Relaxed structures: F-43m NbFeSb(110) on Ima2 Sr2In2O5(100)

3 cells of NbFeSb(110) on 2 of Sr2In2O5(100), with [001] along [001]; the film is strained by −1.5% and −3.4% in the plane and +2.3% along its normal. The learned potential PET-MAD placed the film on the substrate, for up to three pairs of terminations. DFT then relaxed up to 6 Å on each side of the interface, with the rest of the substrate held and the rest of the film rigid, and the same atoms of each slab alone.

The interface (33 Fe, 24 In, 33 Nb, 60 O, 33 Sb and 24 Sr atoms), relaxed in r2SCAN+rVV10:
207
Lattice="5.8194 0 0 0 12.1175 0 0 0 61.44" pbc="T T F"
O 2.901 3.75 6.917
O 2.901 9.808 6.917
In 2.843 5.621 7.252
In 2.843 11.68 7.252
O 2.644 0.558 8.936
O 2.644 6.617 8.936
O 5.486 2.569 9.128
O 5.486 8.628 9.128
Sr 3.045 2.961 9.311
Sr 3.045 9.02 9.311
Sr 0.003 0.275 9.607
Sr 0.003 6.334 9.607
O 1.442 4.578 10.938
O 1.442 10.637 10.938
O 4.338 4.659 10.95
O 4.338 10.718 10.95
In 5.775 3.071 11.139
In 5.775 9.13 11.139
In 2.863 0.038 11.283
In 2.863 6.096 11.283
O 1.397 1.531 11.487
O 1.397 7.59 11.487
O 4.327 1.492 11.568
O 4.327 7.551 11.568
Sr 2.935 3.174 12.904
Sr 0.026 5.915 12.904
Sr 2.935 9.232 12.904
Sr 0.026 11.973 12.904
O 5.522 3.508 13.398
O 2.612 5.58 13.398
O 5.522 9.567 13.398
O 2.612 11.639 13.398
In 3.099 0.377 15.169
O 5.189 0.711 15.169
O 2.279 2.318 15.169
In 0.189 2.652 15.169
In 3.099 6.436 15.169
O 5.189 6.77 15.169
O 2.279 8.377 15.169
In 0.189 8.711 15.169
O 5.522 3.508 16.941
O 2.612 5.58 16.941
O 5.522 9.567 16.941
O 2.612 11.639 16.941
Sr 2.935 3.174 17.434
Sr 0.026 5.915 17.434
Sr 2.935 9.232 17.434
Sr 0.026 11.973 17.434
O 4.338 1.479 18.865
O 1.429 1.55 18.865
O 4.338 7.538 18.865
O 1.429 7.609 18.865
In 2.86 0 19.132
In 5.77 3.029 19.132
In 2.86 6.059 19.132
In 5.77 9.088 19.132
O 1.429 4.509 19.399
O 4.338 4.579 19.399
O 1.429 10.568 19.399
O 4.338 10.638 19.399
Sr 0.026 0.144 20.83
Sr 2.935 2.885 20.83
Sr 0.026 6.203 20.83
Sr 2.935 8.944 20.83
O 2.612 0.479 21.324
O 5.522 2.551 21.324
O 2.612 6.537 21.324
O 5.522 8.61 21.324
In 0.189 3.407 23.096
O 2.279 3.741 23.096
O 5.189 5.347 23.096
In 3.099 5.682 23.096
In 0.189 9.465 23.096
O 2.279 9.8 23.096
O 5.189 11.406 23.096
In 3.099 11.74 23.096
O 2.612 0.479 24.867
O 5.522 2.551 24.867
O 2.612 6.537 24.867
O 5.522 8.61 24.867
Sr 3.089 2.851 25.226
Sr 0.06 0.187 25.36
Sr 0 6.173 25.364
Sr 2.927 8.944 25.369
O 1.627 4.302 26.494
O 4.433 10.748 26.688
O 4.44 4.657 26.944
In 2.731 5.998 27.031
O 1.519 10.435 26.985
In 2.867 12.093 27.035
In 0.075 3.084 27.135
In 5.702 9.048 27.079
O 4.37 1.553 27.296
O 1.139 7.346 27.344
O 4.023 7.67 27.262
O 1.378 1.394 27.485
Sr 2.998 3.112 28.525
Sr 5.611 11.725 28.74
Sr 5.299 6.325 28.897
Sr 2.788 9.084 28.956
O 0.475 3.881 29.203
O 5.468 9.291 29.197
O 3.116 11.669 29.238
O 2.917 5.665 29.291
In 1.646 4.777 30.644
In 2.403 0.385 30.891
O 3.031 2.58 31.042
O 2.264 8.618 32.036
Sb 5.04 10.692 32.743
Nb 2.231 2.632 32.782
Sb 5.041 6.572 32.791
Fe 0.844 0.523 32.893
Sb 5.242 2.564 32.906
Nb 2.246 6.712 32.928
Fe 0.812 4.619 32.985
Fe 0.653 8.62 33.006
Nb 2.22 10.492 32.981
Fe 3.716 2.566 34.947
Nb 5.115 0.515 34.977
Sb 2.187 0.574 35.001
Sb 2.19 4.575 35.039
Nb 5.112 4.612 34.998
Fe 3.591 6.626 34.997
Nb 5.014 8.633 34.954
Fe 3.592 10.627 34.995
Sb 2.082 8.609 35.156
Fe 0.747 0.548 37.149
Sb 5.059 2.563 37.138
Sb 5.043 6.611 37.142
Sb 5.043 10.642 37.142
Nb 2.18 2.563 37.153
Fe 0.744 4.582 37.167
Nb 2.156 6.584 37.194
Fe 0.715 8.626 37.205
Nb 2.156 10.668 37.182
Sb 2.148 0.547 39.296
Nb 5.085 0.545 39.296
Fe 3.642 2.566 39.296
Sb 2.148 4.586 39.296
Nb 5.085 4.584 39.296
Fe 3.642 6.605 39.296
Sb 2.148 8.625 39.296
Nb 5.085 8.623 39.296
Fe 3.642 10.644 39.296
Fe 0.733 0.546 41.433
Nb 2.175 2.565 41.434
Sb 5.058 2.566 41.434
Fe 0.733 4.585 41.433
Nb 2.175 6.604 41.434
Sb 5.058 6.605 41.434
Fe 0.733 8.624 41.433
Nb 2.175 10.643 41.434
Sb 5.058 10.645 41.434
Sb 2.148 0.547 43.571
Nb 5.085 0.545 43.571
Fe 3.642 2.566 43.571
Sb 2.148 4.586 43.571
Nb 5.085 4.584 43.571
Fe 3.642 6.605 43.571
Sb 2.148 8.625 43.571
Nb 5.085 8.623 43.571
Fe 3.642 10.644 43.571
Fe 0.733 0.546 45.708
Nb 2.175 2.565 45.708
Sb 5.058 2.566 45.709
Fe 0.733 4.585 45.708
Nb 2.175 6.604 45.708
Sb 5.058 6.605 45.709
Fe 0.733 8.624 45.708
Nb 2.175 10.643 45.708
Sb 5.058 10.645 45.709
Sb 2.148 0.547 47.846
Nb 5.085 0.545 47.846
Fe 3.642 2.566 47.846
Sb 2.148 4.586 47.846
Nb 5.085 4.584 47.846
Fe 3.642 6.605 47.846
Sb 2.148 8.625 47.846
Nb 5.085 8.623 47.846
Fe 3.642 10.644 47.846
Fe 0.721 0.546 49.944
Fe 0.721 4.585 49.944
Fe 0.721 8.624 49.944
Nb 2.164 2.567 49.955
Sb 5.046 2.566 50.01
Nb 2.164 6.606 49.955
Sb 5.046 6.605 50.01
Nb 2.164 10.645 49.955
Sb 5.046 10.644 50.01
Sb 2.143 0.548 52.055
Fe 3.599 2.567 52.118
Sb 2.143 4.587 52.055
Fe 3.599 6.606 52.118
Sb 2.143 8.626 52.055
Fe 3.599 10.645 52.118
Nb 5.065 0.547 52.19
Nb 5.065 4.586 52.19
Nb 5.065 8.626 52.19
Fe 0.732 0.545 54.081
Fe 0.732 4.585 54.081
Fe 0.732 8.624 54.081
Nb 2.106 2.568 54.161
Nb 2.106 6.607 54.161
Nb 2.106 10.646 54.161
Sb 4.974 2.566 54.44
Sb 4.974 6.605 54.44
Sb 4.974 10.644 54.44

The strained slab of F-43m NbFeSb(110) alone (33 Fe, 33 Nb and 33 Sb atoms), relaxed in r2SCAN+rVV10:
99
Lattice="5.8194 0 0 0 12.1175 0 0 0 35.84" pbc="T T F"
Sb 5.177 2.538 7.041
Sb 5.177 6.578 7.041
Sb 5.178 10.617 7.041
Fe 0.948 0.519 7.402
Nb 2.345 2.538 7.353
Fe 0.947 4.558 7.402
Nb 2.345 6.578 7.353
Fe 0.948 8.597 7.402
Nb 2.347 10.617 7.353
Nb 5.308 0.519 9.297
Fe 3.811 2.538 9.337
Nb 5.308 4.558 9.297
Fe 3.811 6.578 9.338
Nb 5.308 8.597 9.297
Fe 3.811 10.617 9.337
Sb 2.371 0.519 9.444
Sb 2.371 4.558 9.444
Sb 2.371 8.598 9.444
Fe 0.928 0.519 11.528
Nb 2.357 2.539 11.536
Sb 5.241 2.538 11.483
Fe 0.928 4.558 11.528
Nb 2.357 6.578 11.536
Sb 5.241 6.578 11.483
Fe 0.928 8.597 11.528
Nb 2.357 10.617 11.536
Sb 5.241 10.617 11.483
Sb 2.341 0.52 13.648
Nb 5.279 0.518 13.648
Fe 3.836 2.539 13.648
Sb 2.341 4.559 13.648
Nb 5.279 4.558 13.648
Fe 3.836 6.578 13.648
Sb 2.341 8.598 13.648
Nb 5.279 8.597 13.648
Fe 3.836 10.617 13.648
Fe 0.926 0.519 15.785
Nb 2.369 2.538 15.785
Sb 5.251 2.539 15.785
Fe 0.926 4.558 15.785
Nb 2.369 6.577 15.785
Sb 5.251 6.579 15.785
Fe 0.926 8.598 15.785
Nb 2.369 10.616 15.785
Sb 5.251 10.618 15.785
Sb 2.341 0.52 17.923
Nb 5.279 0.518 17.923
Fe 3.836 2.539 17.922
Sb 2.341 4.559 17.923
Nb 5.279 4.558 17.923
Fe 3.836 6.578 17.922
Sb 2.341 8.598 17.923
Nb 5.279 8.597 17.923
Fe 3.836 10.617 17.922
Fe 0.926 0.519 20.06
Nb 2.369 2.538 20.06
Sb 5.251 2.539 20.06
Fe 0.926 4.558 20.06
Nb 2.369 6.577 20.06
Sb 5.251 6.579 20.06
Fe 0.926 8.598 20.06
Nb 2.369 10.616 20.06
Sb 5.251 10.618 20.06
Sb 2.341 0.52 22.198
Nb 5.279 0.518 22.197
Fe 3.836 2.539 22.197
Sb 2.341 4.559 22.198
Nb 5.279 4.558 22.197
Fe 3.836 6.578 22.197
Sb 2.341 8.598 22.198
Nb 5.279 8.597 22.197
Fe 3.836 10.617 22.197
Fe 0.914 0.519 24.296
Nb 2.358 2.54 24.306
Fe 0.914 4.558 24.296
Nb 2.358 6.579 24.306
Fe 0.914 8.597 24.296
Nb 2.358 10.618 24.306
Sb 5.24 2.539 24.362
Sb 5.24 6.578 24.362
Sb 5.24 10.617 24.362
Sb 2.336 0.521 26.407
Sb 2.336 4.56 26.407
Sb 2.336 8.599 26.407
Nb 5.259 0.52 26.542
Fe 3.793 2.54 26.47
Nb 5.259 4.559 26.542
Fe 3.793 6.579 26.47
Nb 5.259 8.599 26.542
Fe 3.793 10.618 26.47
Fe 0.926 0.518 28.432
Fe 0.926 4.558 28.432
Fe 0.926 8.597 28.432
Nb 2.299 2.541 28.512
Nb 2.299 6.58 28.512
Nb 2.299 10.62 28.512
Sb 5.167 2.539 28.792
Sb 5.167 6.578 28.792
Sb 5.167 10.617 28.792
